Relaxed surfaces of CuHgF4 (I4/mcm)

Miller indices refer to the conventional cell with roughly a = 5.4 Å, c = 10.4 Å. A slab's termination, or an adsorbate's site, needn't be the most stable one. Unless it was free, the lattice is the bulk crystal's, which may come from another functional.

A (100) slab (8 Cu, 32 F and 8 Hg atoms), relaxed in r2SCAN:
48
Lattice="5.4413 0 0 0 10.4303 0 0 0 24.2392" pbc="T T F"
F 4.204 1.313 7.171
F 1.238 3.902 7.171
F 1.238 6.529 7.171
F 4.204 9.117 7.171
Hg 2.721 2.608 8.023
Hg 2.721 7.823 8.023
Cu 5.158 0 8.132
Cu 0.284 5.215 8.132
F 0.86 1.296 8.924
F 4.581 3.919 8.924
F 4.581 6.511 8.924
F 0.86 9.134 8.924
F 3.645 1.309 9.831
F 1.796 3.906 9.831
F 1.796 6.524 9.831
F 3.645 9.121 9.831
Hg 0 2.608 10.729
Hg 0 7.823 10.729
Cu 2.684 0 10.792
Cu 2.757 5.215 10.792
F 1.7 1.308 11.731
F 3.742 3.907 11.731
F 3.742 6.523 11.731
F 1.7 9.122 11.731
F 4.421 1.308 12.508
F 1.021 3.907 12.508
F 1.021 6.523 12.508
F 4.421 9.122 12.508
Cu 5.405 0 13.447
Cu 0.037 5.215 13.447
Hg 2.721 2.608 13.51
Hg 2.721 7.823 13.51
F 0.925 1.309 14.408
F 4.517 3.906 14.408
F 4.517 6.524 14.408
F 0.925 9.121 14.408
F 3.581 1.296 15.315
F 1.861 3.919 15.315
F 1.861 6.511 15.315
F 3.581 9.134 15.315
Cu 2.438 0 16.108
Cu 3.004 5.215 16.108
Hg 0 2.608 16.216
Hg 0 7.823 16.216
F 1.483 1.313 17.068
F 3.959 3.902 17.068
F 3.959 6.529 17.068
F 1.483 9.117 17.068

A (112) slab (16 Cu, 64 F and 16 Hg atoms), relaxed in r2SCAN:
96
Lattice="7.6951 0 0 0 12.9617 0 0 0 25.8658" pbc="T T F"
F 6.08 3.507 7.186
F 5.505 9.987 7.184
F 4.236 0.531 7.297
F 4.63 6.326 7.307
F 7.356 7.015 7.294
F 6.962 12.806 7.313
F 2.445 2.91 7.837
F 1.445 9.391 7.841
Cu 5.86 1.112 8.164
Hg 0.096 4.197 8.184
Hg 4.108 4.411 8.23
Cu 5.732 7.593 8.162
Hg 3.795 10.685 8.177
Hg 7.478 10.885 8.232
Cu 2.732 1.077 8.357
F 1.672 5.705 8.406
Cu 1.155 7.558 8.365
F 2.212 12.189 8.393
F 7.369 1.898 8.989
F 4.221 8.376 8.983
F 4.662 2.22 9.172
F 6.929 8.697 9.18
F 5.965 5.309 9.501
F 5.621 11.781 9.5
F 2.088 1.317 10.123
F 1.806 7.8 10.126
F 0.675 4.172 10.481
F 3.368 4.346 10.504
F 3.176 10.643 10.456
F 0.484 10.845 10.531
F 5.841 0.763 11.233
F 5.763 7.246 11.242
Hg 0.093 2.045 11.321
Cu 1.943 5.289 11.331
Hg 3.809 8.536 11.302
Cu 1.931 11.769 11.333
Hg 3.931 2.137 11.403
Cu 5.889 5.373 11.391
Hg 7.664 8.61 11.424
Cu 5.748 11.851 11.388
F 5.889 3.504 11.607
F 5.698 9.983 11.609
F 0.508 6.249 12.119
F 3.257 6.381 12.14
F 3.405 12.713 12.078
F 0.66 12.873 12.187
F 2.004 2.882 12.511
F 1.899 9.364 12.513
F 5.795 5.491 13.3
F 5.86 11.974 13.296
F 4.452 2.014 13.671
F 7.213 2.055 13.691
F 4.371 8.536 13.676
F 7.134 8.496 13.694
F 1.928 4.863 14.214
F 1.934 11.342 14.22
Cu 1.991 2.992 14.409
Hg 3.88 6.269 14.412
Cu 1.977 9.469 14.409
Hg 3.903 12.723 14.399
Cu 5.82 3.049 14.491
Hg 7.693 6.271 14.513
Cu 5.768 9.529 14.494
Hg 0.023 12.782 14.52
F 1.978 1.114 14.575
F 1.91 7.59 14.571
F 4.456 4.083 15.286
F 7.14 10.546 15.343
F 4.452 10.594 15.308
F 7.147 4.089 15.363
F 5.806 0.661 15.702
F 5.786 7.139 15.704
F 2.045 3.048 16.29
F 2.064 9.519 16.289
F 3.21 6.249 16.634
F 3.223 12.73 16.638
F 0.514 6.23 16.844
F 0.527 12.711 16.83
Cu 5.264 0.923 17.527
F 5.725 2.771 17.475
Cu 5.251 7.404 17.532
F 5.707 9.251 17.474
Hg 0.156 10.458 17.543
Cu 1.945 0.82 17.554
Hg 0.159 3.981 17.571
Hg 3.794 4.058 17.615
Cu 1.934 7.302 17.558
Hg 3.789 10.546 17.638
F 5.465 5.631 18.062
F 5.476 12.112 18.06
F 3.554 1.614 18.339
F 3.542 8.09 18.347
F 0.685 1.923 18.38
F 0.676 8.412 18.378
F 1.984 4.691 18.657
F 1.968 11.174 18.654

A (102) slab (12 Cu, 48 F and 12 Hg atoms), relaxed in r2SCAN:
72
Lattice="5.4413 0 0 0 15.0738 0 0 0 24.0974" pbc="T T F"
F 0.679 0.128 7.128
F 1.457 4.21 7.074
F 4.764 7.664 7.128
F 3.987 11.747 7.074
Hg 0.109 5.706 7.345
Hg 5.334 13.243 7.344
F 3.56 0.281 7.467
F 1.883 7.817 7.468
F 4.22 3.227 7.58
F 1.223 10.763 7.579
Cu 5.024 1.553 7.705
Cu 0.419 9.09 7.705
F 3.589 5.928 8.66
F 1.854 13.464 8.659
F 0.955 2.071 8.937
F 4.488 9.607 8.937
Cu 2.628 0.061 9.123
Hg 2.624 3.788 9.132
Cu 2.815 7.599 9.123
Hg 2.819 11.325 9.132
F 1.027 5.525 9.58
F 4.416 13.062 9.579
F 3.622 1.581 9.667
F 1.821 9.119 9.668
F 4.455 4.037 10.737
F 0.987 11.574 10.736
F 1.681 0.029 10.769
F 3.762 7.566 10.77
Hg 0.023 1.839 11.158
Cu 5.42 5.603 11.152
Hg 5.419 9.376 11.158
Cu 0.023 13.139 11.152
F 1.708 3.456 11.32
F 3.734 10.994 11.321
F 0.905 7.203 11.526
F 4.538 14.74 11.526
F 3.626 1.978 12.571
F 1.817 9.516 12.572
F 4.429 5.725 12.777
F 1.013 13.262 12.777
Cu 2.7 3.579 12.945
Hg 2.744 7.342 12.94
Cu 2.743 11.116 12.946
Hg 2.699 14.879 12.939
F 1.041 1.615 13.327
F 4.402 9.152 13.328
F 1.735 5.144 13.361
F 3.707 12.681 13.362
F 4.541 0.063 14.43
F 0.902 7.6 14.43
F 3.748 3.656 14.518
F 1.695 11.193 14.518
Cu 0.094 1.583 14.974
Hg 5.345 5.393 14.965
Cu 5.349 9.12 14.975
Hg 0.098 12.93 14.965
F 3.675 7.111 15.16
F 1.767 14.648 15.16
F 0.868 3.253 15.437
F 4.575 10.791 15.438
Cu 3.139 0.092 16.392
Cu 2.303 7.628 16.392
F 1.499 5.954 16.518
F 3.944 13.492 16.518
F 4.603 1.364 16.63
F 0.839 8.9 16.631
Hg 2.829 3.476 16.752
Hg 2.613 11.012 16.753
F 2.043 1.517 16.97
F 4.177 4.971 17.024
F 3.399 9.053 16.969
F 1.267 12.508 17.024

A (001) slab (4 Cu, 16 F and 4 Hg atoms), relaxed in r2SCAN:
24
Lattice="5.4413 0 0 0 5.4413 0 0 0 24.5703" pbc="T T F"
Cu 0 2.721 8.042
F 4.128 1.407 8.225
F 1.314 4.034 8.225
F 1.307 1.414 8.258
F 4.134 4.027 8.258
Hg 0 0 9.643
Hg 2.721 2.721 9.643
F 1.753 0.967 10.98
F 4.484 1.763 10.965
F 0.958 3.678 10.965
F 3.688 4.474 10.98
Cu 2.721 0 12.283
Cu 0 2.721 12.287
F 1.763 0.958 13.605
F 4.474 1.753 13.59
F 0.967 3.688 13.59
F 3.678 4.484 13.605
Hg 0 0 14.928
Hg 2.721 2.721 14.928
F 1.407 1.314 16.346
F 4.027 1.307 16.312
F 1.414 4.134 16.312
F 4.034 4.128 16.346
Cu 2.721 0 16.529
